Relaxed structures from a DFT study of interstitial H at the intrinsic stacking fault on (111) in BN (F-43m)

They can include metastable forms and reference structures, such as a clean host or a free molecule. Learned potentials proposed many of the starting structures, and made any amorphous part.

A guest at one site (B132HN132, charge +1), relaxed in r2SCAN:
265
Lattice="7.6573 -4.4209 0 0 8.8419 0 0 0 22.9619" pbc="T T T"
N 3.83 -2.206 1.543
N 6.382 -2.206 1.543
N 0.002 0.005 1.543
N 2.554 0.005 1.543
N 5.106 0.004 1.543
N 1.278 2.215 1.542
N 3.83 2.215 1.542
N 6.383 2.215 1.543
N 0.001 4.425 1.543
N 2.554 4.425 1.543
N 5.106 4.425 1.543
N 1.278 6.636 1.544
B 5.106 -2.944 2.066
B 1.278 -0.733 2.067
B 3.83 -0.733 2.066
B 6.382 -0.733 2.066
B 0.001 1.477 2.066
B 2.554 1.477 2.066
B 5.106 1.477 2.066
B 1.278 3.687 2.066
B 3.83 3.687 2.066
B 6.383 3.688 2.066
B 0.001 5.898 2.067
B 2.554 5.898 2.067
N 5.106 -2.947 3.625
N 1.278 -0.736 3.625
N 3.83 -0.736 3.625
N 6.382 -0.736 3.625
N 0.002 1.474 3.625
N 2.554 1.474 3.625
N 5.106 1.474 3.625
N 1.278 3.685 3.625
N 3.83 3.685 3.625
N 6.383 3.685 3.625
N 0.001 5.895 3.625
N 2.554 5.895 3.625
B 6.383 -3.684 4.146
B 2.554 -1.474 4.146
B 5.106 -1.474 4.146
B 1.278 0.737 4.146
B 3.83 0.737 4.146
B 6.383 0.737 4.146
B 0.001 2.947 4.146
B 2.554 2.947 4.146
B 5.106 2.947 4.146
B 1.278 5.157 4.146
B 3.83 5.157 4.146
B 0.002 7.368 4.146
N 5.106 -1.477 5.708
N 1.278 0.734 5.708
N 3.83 0.734 5.708
N 6.383 0.734 5.708
N 0.002 2.944 5.708
N 2.554 2.944 5.708
N 5.106 2.944 5.708
N 1.278 5.155 5.708
N 3.83 5.155 5.708
N 6.383 5.155 5.708
N 0.002 7.365 5.708
N 2.554 7.365 5.708
B 6.383 -2.214 6.226
B 2.554 -0.004 6.226
B 5.107 -0.004 6.226
B 1.278 2.207 6.226
B 3.83 2.207 6.226
B 6.383 2.207 6.226
B 0.002 4.417 6.226
B 2.554 4.417 6.226
B 5.106 4.417 6.226
B 1.278 6.627 6.226
B 3.83 6.628 6.226
B 0.002 8.838 6.226
N 6.383 -2.217 7.792
N 2.554 -0.007 7.791
N 5.107 -0.006 7.792
N 1.278 2.204 7.792
N 3.83 2.204 7.792
N 6.383 2.204 7.792
N 0.002 4.414 7.791
N 2.554 4.414 7.791
N 5.106 4.415 7.792
N 1.278 6.624 7.791
N 3.83 6.625 7.791
N 0.001 8.835 7.791
B 3.831 -0.744 8.307
B 6.383 -0.744 8.307
B 0.001 1.466 8.307
B 2.554 1.466 8.307
B 5.107 1.466 8.307
B 1.278 3.676 8.307
B 3.83 3.677 8.307
B 6.382 3.677 8.307
B 0.002 5.887 8.307
B 2.554 5.887 8.307
B 5.106 5.887 8.307
B 1.278 8.097 8.307
N 3.832 -0.747 9.875
N 6.383 -0.747 9.876
N 0.002 1.464 9.875
N 2.554 1.464 9.875
N 5.107 1.464 9.876
N 1.278 3.674 9.876
N 3.83 3.674 9.876
N 6.382 3.674 9.875
N 0.001 5.883 9.874
N 2.555 5.883 9.874
N 5.107 5.885 9.876
N 1.278 8.094 9.874
B 5.107 -1.485 10.395
B 1.278 0.726 10.391
B 3.831 0.726 10.394
B 6.382 0.725 10.394
B 0.002 2.937 10.393
B 2.554 2.937 10.393
B 5.106 2.937 10.395
B 1.278 5.147 10.393
B 3.831 5.146 10.394
B 6.383 5.147 10.394
B -0.001 7.356 10.39
B 2.557 7.356 10.39
N 5.108 -1.487 11.98
N 1.278 0.721 11.975
N 3.83 0.724 11.979
N 6.382 0.722 11.98
N 0.002 2.934 11.98
N 2.553 2.934 11.979
N 5.106 2.934 11.98
N 7.655 2.93 11.97
N 1.278 5.144 11.977
N 3.832 5.143 11.979
N 6.383 5.145 11.979
N 2.558 7.35 11.97
B 3.832 -0.751 12.497
B 6.383 -0.751 12.5
B 0.001 1.46 12.494
B 2.555 1.46 12.492
B 5.106 1.461 12.5
B 1.277 3.672 12.494
B 3.83 3.67 12.499
B 6.382 3.671 12.498
B 0 5.88 12.496
B 2.557 5.878 12.495
B 5.107 5.882 12.501
B 1.278 8.075 12.478
N 1.279 8.057 14.046
N 3.833 -0.752 14.084
N 6.388 -0.753 14.09
N 0.008 1.453 14.088
N 2.549 1.454 14.085
N 5.105 1.46 14.086
N 7.656 1.458 14.083
N 1.277 3.675 14.086
N 3.825 3.667 14.09
N 6.38 3.671 14.085
N 2.558 5.875 14.081
N 5.109 5.881 14.087
B 1.276 0.659 14.527
B 5.111 -1.487 14.606
B 3.834 0.721 14.601
B 6.382 0.726 14.603
B 0.011 2.939 14.595
B 2.544 2.944 14.59
B 5.104 2.934 14.606
B 7.652 2.926 14.595
B 3.833 5.145 14.603
B 6.382 5.145 14.604
B 1.277 5.154 14.6
B 2.564 7.339 14.592
N 1.304 0.534 16.083
H 1.664 1.467 16.146
N 6.391 -3.683 16.175
N 5.114 -1.477 16.177
N 7.654 -1.447 16.191
N 3.825 0.728 16.173
N 6.375 0.744 16.176
N 5.099 2.944 16.176
N 7.653 2.938 16.171
N 2.542 2.974 16.193
N 1.276 5.17 16.177
N 3.841 5.154 16.176
N 2.576 7.326 16.169
B 6.374 -2.212 16.712
B 2.595 -0.083 16.691
B 5.109 -0.002 16.701
B 7.639 0.058 16.709
B 3.838 2.205 16.714
B 6.375 2.213 16.699
B 5.108 4.417 16.702
B 7.637 4.4 16.7
B 2.567 4.478 16.712
B 1.279 6.633 16.7
B 3.846 6.619 16.699
B 1.243 2.594 16.859
N 2.552 0.004 18.248
N 3.834 -2.203 18.262
N 6.38 -2.201 18.263
N 0.006 0.015 18.253
N 5.107 0.008 18.26
N 7.655 0.026 18.269
N 1.272 2.248 18.276
N 3.83 2.218 18.261
N 6.381 2.223 18.26
N 2.556 4.445 18.269
N 5.107 4.428 18.261
N 1.278 6.644 18.261
B 5.103 -2.94 18.792
B 7.641 -2.937 18.791
B 1.278 -0.727 18.786
B 3.834 -0.73 18.789
B 6.377 -0.724 18.793
B 2.568 1.48 18.783
B 5.11 1.481 18.79
B 7.656 1.497 18.795
B 1.276 3.743 18.827
B 3.835 3.697 18.792
B 6.38 3.694 18.788
B 2.557 5.917 18.795
N 5.106 -2.938 20.344
N 1.278 -0.725 20.34
N 3.83 -0.727 20.341
N 6.382 -0.726 20.344
N 0.001 1.485 20.339
N 2.552 1.483 20.334
N 5.107 1.483 20.342
N 3.83 3.694 20.342
N 6.383 3.695 20.341
N 0.001 5.909 20.346
N 2.554 5.909 20.346
N 1.277 3.703 20.353
B 6.381 -3.675 20.87
B 2.554 -1.462 20.871
B 5.105 -1.465 20.871
B 7.655 -1.463 20.873
B 1.277 0.745 20.867
B 3.831 0.745 20.868
B 6.382 0.748 20.872
B 2.557 2.957 20.871
B 5.108 2.956 20.87
B 1.277 5.177 20.879
B 3.83 5.168 20.872
B 0.001 7.38 20.871
N 6.383 -3.676 22.423
N 2.554 -1.465 22.424
N 5.106 -1.466 22.424
N 1.278 0.745 22.421
N 3.83 0.745 22.422
N 6.382 0.745 22.424
N 0.001 2.955 22.423
N 2.554 2.954 22.422
N 5.107 2.955 22.423
N 1.278 5.168 22.427
N 3.83 5.165 22.424
N 0.002 7.377 22.424
B 3.83 -2.203 22.95
B 6.382 -2.204 22.949
B 0.002 0.007 22.949
B 2.554 0.007 22.948
B 5.106 0.007 22.949
B 1.278 2.217 22.948
B 3.831 2.217 22.948
B 6.383 2.218 22.949
B 2.554 4.428 22.95
B 5.106 4.428 22.949
B 0.001 4.428 22.95
B 1.278 6.64 22.951

A guest at one site (B132HN132, charge +1), relaxed in r2SCAN:
265
Lattice="7.6573 -4.4209 0 0 8.8419 0 0 0 22.9619" pbc="T T T"
N 3.828 -2.209 1.545
N 6.381 -2.209 1.544
N 0 0.002 1.544
N 2.552 0.002 1.544
N 5.104 0.002 1.545
N 1.276 2.212 1.544
N 3.828 2.212 1.544
N 6.381 2.212 1.545
N 0 4.422 1.545
N 2.552 4.422 1.545
N 5.105 4.423 1.545
N 1.276 6.634 1.546
B 5.105 -2.946 2.069
B 1.276 -0.735 2.069
B 3.828 -0.735 2.069
B 6.381 -0.736 2.069
B 0 1.475 2.068
B 2.552 1.475 2.068
B 5.105 1.475 2.069
B 1.276 3.685 2.068
B 3.829 3.685 2.069
B 6.381 3.685 2.069
B 0 5.896 2.069
B 2.552 5.896 2.069
N 5.105 -2.948 3.628
N 1.276 -0.737 3.628
N 3.828 -0.737 3.628
N 6.381 -0.737 3.627
N 0 1.473 3.627
N 2.552 1.473 3.627
N 5.105 1.473 3.628
N 1.276 3.684 3.627
N 3.829 3.684 3.627
N 6.381 3.684 3.628
N 0 5.894 3.628
N 2.552 5.894 3.628
B 6.381 -3.685 4.149
B 2.552 -1.474 4.149
B 5.105 -1.474 4.149
B 1.276 0.736 4.149
B 3.828 0.736 4.149
B 6.381 0.736 4.149
B 0 2.947 4.149
B 2.552 2.947 4.149
B 5.105 2.947 4.149
B 1.276 5.157 4.149
B 3.829 5.157 4.149
B 0 7.368 4.149
N 5.105 -1.476 5.711
N 1.276 0.735 5.711
N 3.828 0.735 5.711
N 6.381 0.735 5.711
N 0 2.945 5.711
N 2.552 2.945 5.711
N 5.105 2.945 5.711
N 1.276 5.156 5.711
N 3.829 5.156 5.711
N 6.381 5.156 5.711
N 0 7.366 5.711
N 2.552 7.366 5.711
B 6.381 -2.213 6.23
B 2.552 -0.003 6.23
B 5.105 -0.003 6.23
B 1.276 2.208 6.23
B 3.828 2.208 6.23
B 6.381 2.208 6.23
B 0 4.418 6.23
B 2.552 4.418 6.23
B 5.105 4.418 6.23
B 1.276 6.629 6.23
B 3.829 6.629 6.23
B 0 8.839 6.23
N 6.381 -2.215 7.796
N 2.552 -0.004 7.796
N 5.105 -0.004 7.796
N 1.276 2.206 7.795
N 3.828 2.206 7.796
N 6.381 2.206 7.796
N 0 4.417 7.795
N 2.552 4.417 7.795
N 5.105 4.417 7.796
N 1.276 6.627 7.795
N 3.829 6.627 7.796
N 0 8.838 7.796
B 3.829 -0.741 8.312
B 6.381 -0.741 8.311
B 0 1.469 8.311
B 2.552 1.469 8.311
B 5.105 1.469 8.312
B 1.276 3.679 8.311
B 3.828 3.68 8.311
B 6.381 3.68 8.312
B 0 5.89 8.311
B 2.552 5.89 8.311
B 5.105 5.89 8.312
B 1.276 8.1 8.312
N 3.829 -0.743 9.88
N 6.381 -0.743 9.88
N 0 1.468 9.88
N 2.552 1.468 9.88
N 5.104 1.468 9.88
N 1.276 3.678 9.88
N 3.828 3.678 9.88
N 6.381 3.678 9.88
N -0.001 5.888 9.879
N 2.553 5.888 9.879
N 5.105 5.889 9.88
N 1.276 8.099 9.88
B 5.105 -1.48 10.399
B 1.276 0.73 10.398
B 3.828 0.73 10.399
B 6.38 0.73 10.398
B 0 2.941 10.398
B 2.552 2.941 10.398
B 5.105 2.941 10.399
B 7.656 2.941 10.398
B 1.276 5.152 10.397
B 3.829 5.151 10.398
B 6.381 5.151 10.399
B 2.553 7.361 10.398
N 5.105 -1.481 11.983
N 1.276 0.728 11.985
N 3.827 0.729 11.985
N 6.38 0.728 11.982
N 0 2.939 11.983
N 2.552 2.939 11.983
N 5.104 2.939 11.983
N 7.656 2.938 11.981
N 1.276 5.15 11.98
N 3.83 5.149 11.982
N 6.382 5.15 11.985
N 2.553 7.359 11.981
B 3.829 -0.746 12.503
B 6.38 -0.745 12.502
B 0 1.466 12.501
B 2.552 1.466 12.501
B 5.104 1.466 12.504
B 7.656 1.464 12.5
B 1.276 3.678 12.497
B 3.829 3.676 12.502
B 6.38 3.675 12.503
B 2.554 5.885 12.5
B 5.106 5.887 12.504
B 1.276 8.091 12.498
N 3.83 -0.748 14.089
N 6.383 -0.746 14.089
N 0.003 1.467 14.098
N 2.549 1.467 14.098
N 5.102 1.464 14.089
N 7.655 1.461 14.084
N 1.276 3.68 14.085
N 3.826 3.675 14.089
N 6.379 3.673 14.089
N 2.554 5.882 14.084
N 5.107 5.885 14.089
N 1.276 8.086 14.082
B 5.108 -1.485 14.607
B 1.276 0.718 14.577
B 3.829 0.725 14.607
B 6.377 0.728 14.603
B 0.005 2.949 14.592
B 2.547 2.949 14.592
B 5.101 2.936 14.607
B 7.649 2.927 14.6
B 3.832 5.149 14.603
B 6.38 5.146 14.607
B 1.276 5.156 14.6
B 2.56 7.348 14.6
N 1.276 0.517 16.132
N 5.115 -1.485 16.178
N 3.821 0.722 16.176
N 6.368 0.732 16.177
N 5.094 2.936 16.178
N 7.634 2.9 16.173
N 0 2.974 16.18
N 2.552 2.974 16.18
N 6.388 5.143 16.176
N 1.276 5.164 16.178
N 3.841 5.153 16.177
N 2.575 7.321 16.173
B 6.379 -2.223 16.71
B 2.595 -0.091 16.691
B 5.105 -0.011 16.702
B 7.637 0.051 16.707
B 3.83 2.198 16.71
B 6.363 2.192 16.7
B 7.614 4.33 16.691
B 5.104 4.41 16.702
B 2.572 4.472 16.707
B 1.276 6.619 16.702
B 3.846 6.613 16.7
H 1.276 1.217 16.85
B 1.276 2.61 16.796
N 3.833 -2.209 18.263
N 6.381 -2.208 18.261
N 2.552 -0.003 18.252
N 5.105 0 18.262
N 7.653 0.019 18.267
N 1.276 2.25 18.259
N 3.828 2.212 18.261
N 6.376 2.212 18.263
N 2.556 4.44 18.267
N 5.104 4.421 18.262
N 1.276 6.636 18.262
N 0 8.839 18.252
B 7.638 -2.944 18.785
B 3.834 -0.737 18.791
B 6.376 -0.73 18.793
B 2.572 1.477 18.785
B 5.108 1.474 18.792
B 7.652 1.489 18.795
B 1.276 3.741 18.819
B 3.833 3.691 18.793
B 6.375 3.684 18.792
B 2.557 5.91 18.795
B 5.102 5.895 18.792
B 1.276 8.103 18.789
N 5.105 -2.944 20.344
N 1.276 -0.732 20.342
N 3.829 -0.733 20.344
N 6.381 -0.733 20.343
N 0.002 1.479 20.334
N 2.55 1.479 20.334
N 5.104 1.477 20.344
N 7.656 1.482 20.347
N 1.276 3.696 20.349
N 3.828 3.688 20.344
N 6.381 3.688 20.344
N 2.553 5.903 20.347
B 6.379 -3.681 20.87
B 2.553 -1.468 20.873
B 5.104 -1.47 20.872
B 7.654 -1.468 20.871
B 1.276 0.739 20.866
B 3.83 0.74 20.87
B 6.38 0.742 20.873
B 2.555 2.953 20.871
B 5.105 2.951 20.872
B 1.276 5.172 20.879
B 3.829 5.163 20.873
B -0.001 7.374 20.873
N 6.382 -3.68 22.423
N 2.552 -1.469 22.426
N 5.105 -1.471 22.425
N 1.276 0.741 22.421
N 3.828 0.74 22.423
N 6.381 0.74 22.426
N 0 2.95 22.423
N 2.552 2.95 22.423
N 5.105 2.95 22.425
N 1.276 5.163 22.428
N 3.829 5.161 22.426
N 0 7.373 22.426
B 1.276 2.213 22.949
B 3.828 -2.207 22.952
B 6.381 -2.208 22.951
B 0 0.003 22.95
B 2.552 0.003 22.95
B 5.104 0.003 22.951
B 3.829 2.213 22.951
B 6.381 2.214 22.952
B -0.001 4.424 22.952
B 2.553 4.424 22.952
B 5.105 4.424 22.951
B 1.276 6.636 22.953
